Relaxed structures: Ba3Ag on amorphous HfO2

The learned potential PET-MAD made the oxide and the electrode by melting and quenching. DFT then relaxed the atoms toward forces of 0.1 eV/Å.

A periodic stack of oxide and electrode (Ag6Ba17Hf42O84), relaxed in r2SCAN:
149
Lattice="10.5 0 0 0 10.5 0 0 0 25.5598" pbc="T T T"
Hf 3.823 5.696 0.096
O 8.752 3.028 0.196
Hf 5.305 0.108 0.378
O 1.114 2.111 0.864
Hf 6.809 7.011 0.937
O 6.854 9.173 0.907
O 0.088 7.724 1.122
O 8.912 0.716 1.53
O 0.528 4.617 1.531
O 5.456 5.636 1.504
O 3.291 4.188 1.56
O 3.031 6.783 1.693
O 1.734 9.81 1.811
O 4.503 9.419 1.915
Hf 10.252 9.621 1.899
O 5.828 1.084 2.196
O 8.466 6.424 2.177
Hf 1.818 3.165 2.45
Hf 10.432 6.227 2.488
Hf 2.949 8.575 2.81
O 6.413 7.576 2.911
Hf 4.14 5.357 3.029
Hf 6.562 9.588 3.006
Hf 8.955 1.859 3.222
O 8.793 8.857 3.201
O 2.805 1.671 3.498
O 10.399 0.312 3.647
O 1.077 7.513 3.635
O 0.168 2.978 3.662
Hf 4.799 1.683 3.778
O 5.178 3.726 3.761
O 2.42 4.614 4.005
O 7.7 0.597 4.087
O 7.908 3.37 4.089
O 4.062 7.113 4.124
Hf 7.984 7.067 4.161
O 9.574 5.625 4.301
O 5.082 10.266 4.398
O 2.331 9.51 4.663
Hf 1.352 0.924 5.051
O 7.13 8.793 5.056
Hf 9.007 9.933 5.238
O 6.562 6.033 5.324
Hf 9.584 3.877 5.398
Hf 6.391 3.908 5.487
O 9.803 1.764 5.62
O 9.523 7.926 5.606
Hf 1.115 8.101 5.58
O 5.66 1.944 5.745
Hf 2.378 4.401 6.042
Hf 4.602 6.782 5.995
O 2.284 2.405 6.092
O 0.423 9.984 6.205
Hf 5.968 10.302 6.241
O 4.504 4.698 6.275
O 2.516 6.728 6.334
O 8.044 3.9 6.669
O 0.494 4.56 6.666
O 5.198 8.44 6.895
O 7.892 10.344 6.904
Ba 7.762 7.664 7.862
Ba 9.11 1.678 8.261
Ba 4.236 2.482 8.3
Ba 3.652 9.018 8.983
Ba 0.894 5.443 9.214
Ag 6.581 0.102 9.854
Ag 6.161 7.845 10.934
Ba 6.993 4.528 11.54
Ag 8.454 1.444 11.675
Ba 9.479 8.708 11.701
Ba 1.194 1.938 12.69
Ba 3.387 6.952 12.915
Ba 5.725 0.016 12.976
Ag 7 7.388 13.706
Ag 7.814 2.482 14.222
Ba 9.765 5.242 14.501
Ba 4.49 3.359 15.246
Ba 9.191 10.292 15.922
Ag 1.178 2.601 16.516
Ba 6.253 6.909 17.168
Ba 2.853 0.027 17.51
Ba 2.052 6.063 17.581
Ba 8.463 3.126 18.142
O 5.452 1.474 18.393
O 8.368 0.324 18.601
Hf 4.379 3.073 18.912
O 0.008 4.787 18.993
O 6.144 8.918 18.956
O 7.722 6.528 19.333
Hf 1.268 3.248 19.431
Hf 6.522 0.236 19.54
O 4.915 6.712 19.498
O 2.94 4.524 19.558
Hf 10.051 0.023 19.681
O 2.881 1.847 19.752
O 10.202 2.044 19.983
Hf 9.543 6.207 20.115
O 1.586 9.989 20.086
O 5.503 4.082 20.274
O 9.777 8.527 20.447
Hf 6.458 7.626 20.515
O 7.285 1.613 20.909
O 8.689 4.058 20.937
Hf 4.094 5.615 20.916
Hf 1.327 8.148 21.048
O 4.975 0.383 21.09
Hf 3.032 0.428 21.299
O 7.136 9.504 21.377
Hf 6.895 3.471 21.547
O 2.378 6.456 21.479
O 1.089 3.484 21.561
O 9.762 0.348 21.728
O 10.435 6.206 21.939
O 8.047 7.08 21.888
O 3.097 8.996 21.892
Hf 9.835 2.445 22.026
O 5.108 7.112 22.095
Hf 8.984 8.945 22.424
O 3.529 4.343 22.486
Hf 6.495 0.573 22.738
Hf 1.503 5.099 22.82
O 0.544 8.688 22.815
O 5.504 2.419 22.879
O 2.584 1.257 23.074
O 7.074 4.739 23.071
O 8.027 2.277 23.225
O 9.917 4.1 23.378
Hf 8.814 5.928 23.452
Hf 4.064 8.18 23.54
O 8.049 10.186 23.736
Hf 3.783 2.862 23.846
O 5.199 9.882 23.909
O 0.075 1.761 24.104
O 2.655 6.687 24.179
O 9.148 7.79 24.164
O 2.112 3.919 24.529
O 0.289 5.869 24.593
Hf 6.988 3.617 24.742
Hf 0.72 7.9 24.729
O 2.446 9.213 24.684
Hf 1.755 0.6 24.995
Hf 8.834 1.007 25.046
O 4.992 4.043 24.995
O 6.669 1.431 25.148
O 5.128 7.19 25.066
Hf 0.161 3.7 25.274
O 7.726 5.548 25.267
O 3.669 1.303 25.436
O 10.428 10.009 25.378

A periodic stack of oxide and electrode (Ag6Ba17Hf42O84), relaxed in r2SCAN:
149
Lattice="10.5 0 0 0 10.5 0 0 0 25.6293" pbc="T T T"
O 9.399 7.339 0.081
Hf 7.477 0.061 0.312
O 4.214 1.335 0.293
O 7.044 2.106 0.293
Hf 2.502 7.212 0.443
O 1.179 5.592 0.56
O 9.31 9.697 0.852
O 10.069 2.77 1.204
O 3.462 8.986 1.317
Hf 5.371 8.113 1.416
O 2.07 0.639 1.622
Hf 10.38 0.869 1.629
O 5.2 3.512 1.613
O 6.828 6.63 1.732
O 6.121 9.984 1.705
O 2.597 3.406 1.771
O 3.892 6.455 1.774
O 1.161 8.023 1.871
Hf 0.646 4.205 2.044
Hf 9.748 7.553 2.223
O 8.248 0.966 2.292
Hf 3.737 1.77 2.282
Hf 7.102 2.692 2.3
O 9.777 5.648 2.505
Hf 3.908 4.768 2.766
Hf 2.214 9.376 3.022
O 5.811 1.563 3.214
O 8.208 8.392 3.338
O 0.437 10.455 3.412
O 5.437 8.393 3.533
O 7.982 3.857 3.614
O 1.995 5.19 3.579
O 3.446 0.324 3.748
O 0.445 2.847 3.746
Hf 6.847 10.169 3.676
O 3.547 2.956 4.118
O 5.37 5.186 4.064
Hf 6.737 6.855 4.147
O 0.132 7.732 4.301
O 2.941 8.136 4.532
O 8.465 0.117 4.869
Hf 10.375 1.069 5.113
Hf 1.779 3.645 5.07
O 5.643 0.1 5.304
Hf 8.802 4.388 5.304
O 8.358 6.513 5.306
Hf 1.604 6.723 5.266
Hf 9.066 8.665 5.362
Hf 3.864 1.213 5.585
Hf 4.822 8.722 5.608
O 0.314 4.972 5.751
O 1.789 1.761 5.892
O 5.469 6.812 5.935
O 9.345 2.544 6.005
Hf 5.052 4.641 6.145
O 2.981 5.04 6.059
O 10.483 9.93 6.217
O 7.124 4.335 6.399
O 4.832 2.654 6.58
O 3.546 10.023 6.611
Ba 7.245 1.545 7.131
O 1.449 7.317 7.082
Ba 7.21 6.744 8.009
Ba 1.562 9.611 8.161
Ba 1.387 5.347 8.601
Ba 5.368 4.065 10.4
Ag 8.394 2.722 10.456
Ag 8.662 5.502 10.868
Ba 6.624 10.402 11.316
Ba 0.873 1.937 12.015
Ag 6.455 6.811 12.16
Ag 4.23 1.686 13.142
Ba 9.49 7.981 13.354
Ba 3.463 8.837 13.601
Ba 8.02 4.071 13.8
Ba 3.36 4.779 13.803
Ag 6.345 7.475 14.866
Ag 3.282 2.033 15.842
Ba 6.005 0.458 16.041
Ba 0.139 1.199 16.401
Ba 5.644 4.935 17.277
Ba 1.076 5.022 17.402
Ba 8.152 8.018 17.858
Ba 2.154 8.927 18.415
O 1.568 2.667 18.617
Hf 3.496 2.053 18.798
O 6.701 10.177 18.826
O 5.493 2.536 18.996
O 8.944 2.689 19.018
O 3.724 0.216 19.337
Hf 7.292 1.587 19.518
O 1.934 6.427 19.479
O 0.303 0.313 19.555
O 4.547 4.939 19.581
O 4.368 8.072 19.641
Hf 8.454 4.732 19.784
O 7.338 6.499 19.796
Hf 0.176 2.286 19.947
O 10.421 4.66 19.875
Hf 5.302 9.759 20.143
O 9.494 7.9 20.417
Hf 3.623 6.467 20.575
O 7.241 3.406 20.795
O 3.378 2.579 20.926
O 8.628 0.718 21.046
Hf 5.133 3.64 20.959
Hf 0.592 6.428 21.048
O 6.004 1.008 21.126
O 1.458 8.633 21.067
Hf 10.162 9.684 21.166
Hf 7.794 7.373 21.613
O 6.277 8.857 21.72
O 0.713 2.253 21.84
O 8.733 5.543 21.801
O 3.604 4.839 21.991
O 5.959 5.147 22.159
O 1.016 4.912 22.364
O 4.203 7.414 22.436
Hf 7.371 1.089 22.715
Hf 2.347 3.334 22.68
O 8.784 8.865 22.715
Hf 2.238 8.16 22.909
O 0.505 10.189 22.947
O 8.729 2.634 23.079
Hf 7.611 4.318 23.085
O 6.136 2.695 23.231
O 0.282 7.292 23.151
O 6.895 6.985 23.516
Hf 0.011 1.705 23.714
Hf 4.576 5.7 23.664
Hf 5.558 8.721 23.68
O 2.365 1.555 23.761
O 3.699 9.545 23.794
O 6.267 0.088 24.107
O 2.507 6.382 24.179
O 8.793 0.423 24.261
O 0.773 3.465 24.302
O 3.772 3.905 24.288
Hf 0.407 5.46 24.251
Hf 9.987 9.093 24.439
O 8.857 5.138 24.502
O 6.26 4.817 24.833
O 1.55 8.731 24.934
Hf 5.292 2.893 25.135
O 4.7 7.307 25.139
Hf 2.627 0.204 25.15
O 0.555 0.554 25.339
Hf 7.55 6.51 25.416
O 6.855 8.548 25.465

A periodic stack of oxide and electrode (Ag6Ba17Hf42O84), relaxed in r2SCAN:
149
Lattice="10.5 0 0 0 10.5 0 0 0 25.0354" pbc="T T T"
O 6.412 0.627 0.04
Hf 8.595 6.769 0.037
O 9.287 0.9 0.088
Hf 0.957 4.199 0.432
Hf 6.082 9.197 0.703
O 10.225 5.996 0.828
O 7.26 2.843 1.034
O 2.195 5.875 1.07
O 9.754 8.711 1.104
O 4.442 2.311 1.349
O 4.236 10.191 1.326
Hf 0.106 0.212 1.443
O 10.024 3.315 1.374
O 7.667 5.407 1.423
O 4.699 5.718 1.406
O 7.417 7.754 1.425
Hf 0.95 7.492 1.586
O 1.819 9.391 1.684
O 2.263 3.652 1.974
Hf 6.239 1.419 2.103
O 5.158 8.118 2.266
O 7.11 10.101 2.318
Hf 8.443 3.839 2.434
O 1.186 1.366 2.614
Hf 6.233 6.369 2.595
Hf 3.138 5.329 2.906
Hf 8.597 8.72 2.907
Hf 3.606 9.202 3.034
Hf 3.046 2.061 3.081
O 2.471 7.461 3.176
O 10.337 7.593 3.317
O 9.747 10.299 3.346
O 7.559 2.226 3.436
O 4.914 1.037 3.656
O 4.093 3.696 3.787
O 6.904 4.778 3.861
O 9.48 4.9 3.858
O 7.602 7.394 4.106
O 2.649 0.103 4.157
O 4.694 6.143 4.196
O 1.64 5.314 4.343
O 9.935 2.261 4.504
Hf 0.716 0.601 4.652
O 4.718 9.011 4.816
O 1.957 2.521 4.912
Hf 1.044 7.333 4.962
Hf 0.321 3.963 5.164
Hf 5.352 4.245 5.243
Hf 8.248 5.748 5.269
O 7.32 0.145 5.529
Hf 8.136 2.025 5.453
Hf 5.349 0.345 5.55
O 0.644 9.222 5.569
O 6.168 2.51 5.826
O 10.012 6.515 5.975
Hf 4.733 7.374 5.975
O 8.77 3.918 6.189
O 2.756 7.319 6.178
O 6.342 5.835 6.264
Hf 2.739 2.699 6.845
O 4.01 4.252 6.755
O 4.023 1.135 6.856
O 1.092 3.953 7.033
Ba 8.681 9.138 7.107
Ba 2.269 9.718 7.737
Ba 2.191 5.876 8.422
Ag 5.33 8.487 8.546
Ba 9.991 2.685 8.771
Ba 6.147 5.378 8.93
Ba 5.403 1.165 9.303
Ba 7.422 8.728 11.591
Ba 2.986 3.455 12.113
Ba 3.299 8.327 12.21
Ba 9.841 5.546 12.33
Ba 0.066 0.541 12.985
Ba 6.681 2.447 13.636
Ag 3.515 0.682 13.998
Ag 0.343 7.994 14.173
Ag 2.097 5.778 14.503
Ag 5.788 9.751 14.599
Ag 8.172 8.308 14.67
Ba 5.471 6.54 15.976
Ba 2.713 2.92 16.448
Ba 9.633 5.791 16.496
Ba 2.334 8.918 16.515
Ba 7.893 10.337 17.425
O 0.871 6.376 18.412
O 3.843 7.256 18.359
O 4.216 3.833 18.49
O 6.411 5.925 18.626
O 0.79 9.788 18.616
O 1.172 2.765 18.736
O 8.877 7.969 18.827
O 9.299 4.517 18.943
O 6.018 9.019 18.918
O 6.685 2.497 19.22
Hf 4.304 5.629 19.447
Hf 7.443 4.387 19.486
Hf 0.765 4.661 19.527
Hf 0.613 1.032 19.589
Hf 0.344 7.973 19.563
O 9.147 1.002 19.663
Hf 7.178 7.598 19.741
Hf 4.099 8.818 19.726
O 3.498 0.594 19.775
Hf 4.681 2.446 19.984
O 2.645 5.005 20.403
O 2.219 8.212 20.499
O 5.148 7.191 20.722
O 5.449 4.336 20.783
Hf 7.625 1.537 20.906
O 7.679 5.878 21.025
O 0.177 6.244 21.042
O 5.724 1.256 21.257
O 10.239 8.823 21.325
O 7.999 3.462 21.394
O 0.519 3.676 21.352
O 7.319 8.771 21.437
O 1.133 0.999 21.519
O 3.459 2.656 21.718
O 4.488 9.446 21.66
Hf 3.173 0.532 21.868
Hf 9.626 4.854 22.301
Hf 2.286 4.346 22.385
Hf 6.463 4.783 22.525
O 8.475 0.804 22.619
Hf 1.287 7.745 22.553
Hf 5.695 8.161 22.563
O 2.831 6.402 22.711
Hf 8.935 9.187 22.767
O 2.206 9.519 22.866
Hf 0.119 1.349 23.396
O 5.481 6.274 23.355
O 0.705 5.184 23.523
O 6.05 3.117 23.608
O 9.454 3.083 23.581
O 8.101 5.405 23.63
O 9.869 7.598 23.567
O 3.843 0.786 23.781
O 1.782 2.858 23.973
O 7.255 8.508 24.027
O 3.633 4.47 24.06
Hf 7.799 2.011 24.345
O 4.575 8.418 24.391
Hf 4.239 2.6 24.465
Hf 3.688 6.425 24.64
O 2 7.834 24.69
Hf 2.827 9.756 24.846
O 1.311 0.569 24.883

A periodic stack of oxide and electrode (Ag6Ba17Hf42O84), relaxed in r2SCAN:
149
Lattice="10.5 0 0 0 10.5 0 0 0 25.4307" pbc="T T T"
O 8.921 8.267 0.097
O 4.772 0.223 0.25
Hf 5.667 4.325 0.234
Hf 3.284 1.735 0.496
Hf 3.476 7.097 0.526
Hf 7.37 7.03 0.78
O 1.367 1.032 0.867
O 7.234 10.267 1.059
O 9.092 2.817 1.182
O 5.46 7.749 1.244
O 9.269 6.04 1.26
O 1.736 6.312 1.311
O 0.621 9.16 1.377
O 4.199 5.458 1.545
O 3.204 8.792 1.626
Hf 7.335 1.788 1.714
O 5.529 2.839 1.774
O 6.809 5.272 1.825
Hf 9.183 9.446 1.892
O 2.939 3.074 1.972
Hf 5.138 9.693 1.991
O 3.53 0.654 2.497
Hf 9.036 4.506 2.599
O 7.865 8.08 2.603
O 0.506 3.921 2.697
Hf 2.42 4.892 2.677
Hf 1.837 10.008 2.814
O 8.822 0.609 2.944
O 6.005 0.825 3.234
O 7.779 3.027 3.25
Hf 5.371 5.358 3.429
Hf 4.317 2.514 3.515
O 10.319 9.06 3.692
O 5.366 8.841 3.943
O 0.972 0.958 4.119
O 8.193 5.696 4.119
O 3.493 6.126 4.089
O 0.743 6.062 4.401
O 2.44 8.954 4.433
Hf 0.555 2.947 4.482
O 2.517 3.669 4.539
Hf 7.417 7.627 4.499
O 5.713 3.786 4.698
Hf 9.483 0.087 4.846
Hf 5.756 0.092 5.21
O 4.177 1.327 5.171
Hf 7.651 3.026 5.224
O 5.843 6.635 5.283
Hf 0.759 7.978 5.32
O 7.718 9.579 5.284
Hf 4.017 7.804 5.383
O 9.487 1.944 5.59
Hf 9.601 5.438 5.728
Hf 2.196 5.429 5.831
O 9.036 7.423 5.768
O 6.859 1.494 6.133
O 0.616 4.008 6.279
O 0.093 9.67 6.343
O 4.648 9.387 6.469
Ba 2.486 0.445 6.732
O 8.175 4.326 6.697
O 3.672 6.236 6.924
O 0.665 6.509 6.935
Ba 5.761 4.992 7.539
Ba 8.764 8.75 8.02
Ba 9.746 2.948 8.47
Ba 2.237 7.168 8.935
Ba 5.11 1.848 11.198
Ba 7.62 4.849 12.208
Ba 1.813 4.26 12.327
Ag 9.505 2.257 12.437
Ba 7.958 9.907 12.736
Ba 1.697 10.41 12.654
Ba 4.571 7.285 13.569
Ag 4.642 3.81 14.1
Ag 6.852 2.167 14.268
Ba 10.248 7.012 14.528
Ag 4.835 0.123 14.58
Ag 2.768 5.286 15.626
Ag 0.046 10.025 15.637
Ba 9.889 2.655 15.911
Ba 6.342 4.86 17.007
Ba 2.705 8.407 17.084
Ba 7.209 9.837 17.127
Ba 3.342 2.111 17.192
O 8.935 1.26 18.005
O 0.57 8.652 18.716
Hf 0.04 0.084 18.833
O 8.059 4.126 18.898
O 6.005 2.225 19.211
O 3.758 7.834 19.422
Hf 8.011 2.256 19.475
O 3.697 0.577 19.619
O 5.833 5.595 19.577
O 1.708 5.663 19.553
O 6.315 9.335 19.574
O 3.401 3.774 19.666
Hf 3.878 5.851 19.821
O 8.611 7.343 19.838
Hf 0.204 7.021 19.881
O 8.912 10.228 20.086
Hf 1.234 3.754 20.321
Hf 7.736 5.508 20.403
Hf 4.479 9.413 20.416
O 9.998 2.518 20.511
Hf 4.523 2.29 20.584
O 0.85 0.282 20.705
O 9.883 5.212 20.673
Hf 7.607 8.767 20.981
O 7.65 1.588 21.41
O 0.82 7.635 21.543
O 2.562 2.498 21.644
Hf 9.61 0.877 21.783
O 3.809 6.202 21.845
O 7.072 6.869 21.806
O 2.993 9.121 21.918
O 4.449 0.681 22.03
Hf 2.287 0.544 22.098
O 7.823 4.307 22.076
O 5.673 8.864 22.062
O 5.259 3.29 22.181
O 1.24 4.423 22.242
O 8.642 9.655 22.586
Hf 9.766 4.631 22.785
Hf 2.31 7.366 22.786
Hf 6.963 2.615 23.041
O 0.556 0.581 23.241
Hf 5.702 6.873 23.289
O 9.266 2.452 23.37
Hf 3.031 4.077 23.484
O 9.74 6.43 23.463
O 6.577 0.643 23.732
Hf 4.828 10 23.714
O 2.842 0.173 24.146
O 4.012 7.995 24.091
O 4.559 5.4 24.246
O 2.148 5.821 24.215
O 1.303 8.119 24.449
O 6.513 8.427 24.411
Hf 7.936 9.828 24.466
O 1.887 2.853 24.613
O 4.316 3.001 24.741
O 6.888 5.845 24.664
O 10.337 4.405 24.801
Hf 0.998 10.014 24.973
O 7.013 2.964 25.054
Hf 10.387 2.423 25.152
Hf 0.159 6.396 25.245
O 9.559 0.31 25.341

A periodic stack of oxide and electrode (Ag6Ba17Hf42O84), relaxed in r2SCAN:
149
Lattice="10.5 0 0 0 10.5 0 0 0 25.3187" pbc="T T T"
Hf 6.348 4.026 0.054
Hf 1.318 1.438 0.331
Hf 2.628 4.678 0.442
Hf 0.504 8.861 0.397
Hf 8.184 1.256 0.568
O 9.896 2.429 0.889
O 8.165 5.087 0.856
O 9.416 7.785 0.974
O 6.474 2.264 1.129
O 2.098 10.158 1.161
O 9.678 10.318 1.246
O 0.593 4.927 1.272
O 7.133 10.268 1.582
O 4.471 9.351 1.789
O 7.233 7.301 1.933
O 1.458 7.788 1.927
O 5.912 4.714 1.996
O 1.74 2.426 2.069
O 2.998 5.432 2.233
Hf 8.505 8.97 2.371
Hf 10.321 3.458 2.715
O 4.356 1.452 2.782
Hf 7.652 5.518 2.941
Hf 2.735 9.125 2.903
O 8.264 3.401 2.969
Hf 5.771 3.01 3.073
Hf 5.701 10.357 3.118
Hf 1.418 6.074 3.197
O 9.781 5.438 3.438
O 1.931 0.199 3.821
Hf 2.69 2.21 3.841
O 7.115 9.194 3.933
O 6.723 1.439 3.971
O 9.988 1.897 3.979
O 1.462 3.958 4.017
O 9.784 9.265 3.992
O 2.246 7.663 4.325
O 4.401 9.304 4.338
O 4.327 3.284 4.535
O 6.76 4.274 4.55
O 8.005 6.868 4.632
Hf 0.224 0.345 4.995
Hf 8.144 2.511 5.033
O 0.91 5.905 5.466
Hf 8.27 8.854 5.533
O 5.138 6.205 5.58
O 1.718 1.955 5.707
Hf 9.365 5.824 5.693
O 8.735 0.422 5.858
O 9.546 3.803 5.896
Hf 4.907 8.081 5.868
Hf 5.316 4.309 6.162
Hf 1.464 3.953 6.292
Hf 1.4 7.795 6.278
O 9.722 7.718 6.489
O 0.991 9.723 6.459
O 6.855 2.755 6.598
O 3.298 4.391 6.742
O 6.59 8.873 6.66
O 3.3 8.138 6.996
Ba 2.61 0.516 7.89
Ba 6.812 0.597 8.019
Ba 8.84 3.66 8.63
Ag 6.292 5.494 9.014
Ba 3.142 6.173 9.006
Ba 9.243 7.638 9.227
Ag 1.511 3.303 9.286
Ag 0.378 5.237 10.876
Ba 4.792 3.203 11.318
Ba 0.747 0.966 11.511
Ag 1.447 7.825 11.715
Ba 4.862 8.447 12.139
Ba 8.088 5.483 12.775
Ba 7.742 1.118 13.521
Ba 1.947 4.95 13.635
Ag 5.193 5.431 14.597
Ba 1.866 9.21 14.997
Ag 7.215 3.787 15.726
Ba 4.303 2.275 16.277
Ba 9.367 6.179 16.674
Ba 6.485 8.912 16.954
Ba 10.106 2.244 17.417
Ba 4.376 5.719 18.141
O 7.387 6.273 18.204
O 2.605 2.152 18.38
O 0.708 6.654 18.518
O 5.455 3.022 18.732
O 9.377 4.426 18.71
O 8.734 8.715 18.837
Hf 2.156 0.279 18.939
Hf 7.417 4.012 19.004
O 6.674 10.284 19.037
O 0.123 0.005 19.129
O 7.931 1.976 19.186
O 5.345 7.831 19.386
Hf 0.158 8.332 19.461
O 2.231 8.788 19.551
O 4.118 0.114 19.786
Hf 5.813 1.392 19.868
Hf 0.293 5.236 19.919
Hf 7.339 7.276 19.948
Hf 8.482 0.044 19.985
Hf 2.989 3.143 20.059
O 6.199 5.319 20.101
O 0.798 3.271 20.207
O 2.496 5.24 20.203
O 9.402 6.766 20.355
Hf 4.045 8.733 20.502
O 4.56 2.391 21.24
O 7.723 3.649 21.232
O 7.919 8.995 21.291
O 6.971 0.854 21.525
O 9.566 1.123 21.476
O 0.181 8.703 21.468
Hf 0.902 2.009 21.784
O 7.503 6.559 21.943
O 0.493 5.763 21.971
O 2.863 7.712 22.024
Hf 6.364 4.976 22.07
O 5.262 8.628 22.133
O 2.182 0.49 22.182
Hf 2.454 5.512 22.243
O 4.525 5.765 22.23
O 2.554 3.453 22.372
Hf 9.451 7.258 22.479
Hf 8.221 2.246 22.611
Hf 1.576 9.229 22.841
O 10.073 3.088 23.047
Hf 6.846 9.672 23.008
Hf 4.236 2.32 23.309
O 6.051 3.288 23.308
Hf 4.492 7.356 23.623
O 5.229 0.554 23.692
O 8.214 8.345 23.811
O 0.456 7.901 23.948
O 7.974 0.62 24.031
O 9.158 5.876 24.015
O 2.896 6.036 24.305
O 3.105 8.814 24.3
O 0.666 10.477 24.331
O 6.147 5.927 24.351
O 8.111 3.116 24.587
O 5.728 8.647 24.661
O 3.147 1.341 24.806
O 1.382 3.365 24.797
Hf 9.887 4.175 24.856
O 4.282 3.68 25.089
Hf 4.188 10.124 25.247
Hf 7.772 6.959 25.261

A periodic stack of oxide and electrode (Ag6Ba17Hf42O84), relaxed in r2SCAN:
149
Lattice="10.5 0 0 0 10.5 0 0 0 25.972" pbc="T T T"
O 9.704 10.447 0.074
O 3.995 3.339 0.223
O 1.065 5.896 0.184
Hf 3.004 1.522 0.367
Hf 6.138 2.691 0.364
O 8.043 3.37 0.701
Hf 5.455 9.998 0.798
Hf 5.707 6.707 0.895
O 4.262 8.336 0.98
O 6.97 8.646 1.091
O 3.851 5.864 1.304
O 1.619 8.086 1.32
O 9.555 7.891 1.382
O 4.895 1.374 1.508
O 2.282 0.062 1.57
O 9.633 4.995 1.652
Hf 0.206 9.648 1.67
Hf 0.336 3.282 1.778
O 7.466 6.045 1.783
O 2.288 2.551 2.021
Hf 0.597 6.535 2.178
O 0.019 1.298 2.299
O 5.751 3.699 2.323
Hf 3.659 4.166 2.357
O 1.556 4.753 2.626
Hf 7.81 4.076 2.765
Hf 7.931 7.989 2.816
O 8.806 9.81 2.846
O 5.367 9.898 2.889
O 7.529 1.991 2.975
O 5.588 7.175 2.982
Hf 3.852 8.339 3.133
Hf 2.109 0.921 3.481
O 9.587 3.326 3.633
O 0.798 9.72 3.612
Hf 5.759 1.372 3.707
O 2.05 7.257 3.776
O 9.634 7.102 3.858
Hf 9.189 1.015 3.98
O 3.734 2.153 4.025
O 4.065 5.125 4.035
O 3.299 9.941 4.329
O 7.407 5.18 4.37
O 0.809 1.711 4.769
O 7.289 7.921 4.809
O 7.173 0.398 4.887
Hf 5.679 6.172 5.008
O 4.223 7.667 5.161
Hf 0.33 8.515 5.189
O 5.798 2.654 5.344
Hf 0.176 3.61 5.39
Hf 2.639 6.035 5.461
O 9.535 10.17 5.527
Hf 8.695 6.337 5.719
O 2.107 4.023 5.837
Hf 3.949 2.986 5.985
O 0.765 6.592 5.991
Hf 7.595 9.46 6.185
Hf 3.708 9.479 6.313
O 4.465 5.116 6.41
O 9.426 4.675 6.49
O 1.63 9.221 6.495
O 3.545 1.038 6.673
O 6.918 6.168 6.703
O 9.212 8.031 6.659
O 5.671 9.435 6.884
Ba 7.488 3.188 7.133
Ba 0.616 0.876 7.466
Ba 0.866 7.428 8.471
Ba 5.108 6.337 8.656
Ba 5.238 0.55 8.975
Ag 4.367 8.821 11.243
Ba 1.523 10.238 12.032
Ba 7.641 8.572 12.392
Ba 2.611 6.153 12.875
Ba 5.074 1.807 13.053
Ag 4.489 8.862 14.027
Ag 0.374 8.61 14.753
Ba 9.088 1.505 14.913
Ba 6.23 5.549 15.112
Ag 3.207 3.657 15.214
Ag 2.876 7.614 15.978
Ag 5.532 2.293 16.192
Ba 2.421 0.51 16.327
Ba 0.217 5.485 16.375
Ba 5.907 9.18 17.239
Ba 4.096 4.985 18.306
Ba 7.647 2.474 18.649
O 9.948 6.5 18.736
Ba 10.284 9.154 18.814
O 2.009 0.329 19.094
Hf 7.862 6.373 19.099
O 7.632 8.38 19.113
O 6.664 4.673 19.265
Hf 0.979 2.112 19.433
O 1.393 4.096 19.703
O 5.149 9.844 19.809
O 9.757 1.789 20.252
Hf 0.405 5.87 20.434
Hf 3.485 0.178 20.512
O 4.452 3.882 20.73
O 6.466 6.736 20.68
O 8.97 5.293 20.765
O 2.528 6.068 20.939
Hf 6.706 8.917 20.892
O 2.391 2.002 20.974
O 8.797 9.893 20.976
Hf 6.177 4.749 21.246
O 0.208 7.655 21.3
O 7.536 3.094 21.545
Hf 2.641 3.946 21.514
O 2.62 9.221 21.561
Hf 8.491 1.222 21.846
O 6.638 0.396 21.925
O 0.581 4.62 22.266
Hf 3.234 7.347 22.347
O 5.09 8.289 22.256
O 4.107 0.655 22.527
O 7.78 8.132 22.536
Hf 8.989 4.341 22.555
Hf 9.727 8.83 22.552
O 4.725 5.693 22.659
O 7.253 5.325 23.003
O 0.523 10.445 23.016
O 9.522 2.461 23.19
O 2.812 3.677 23.523
Hf 6.282 7.136 23.478
Hf 2.573 10.295 23.486
O 8.568 0.119 23.714
O 2.073 6.39 23.71
Hf 5.792 0.613 23.779
O 2.85 8.563 24.21
O 5.691 2.591 24.301
O 9.572 5.015 24.417
O 9.719 8.202 24.401
Hf 4.385 4.624 24.535
Hf 1.198 4.732 24.453
O 6.267 9.191 24.547
Hf 10.264 1.186 24.568
O 1.757 1.032 24.852
O 4.716 6.698 24.935
O 4.174 0.272 25.163
O 7.428 7.012 25.249
Hf 8.227 9.082 25.326
O 0.497 2.986 25.738
Hf 2.735 7.045 25.703
O 6.816 0.771 25.825
O 6.191 4.817 25.768
Hf 8.328 5.296 25.945
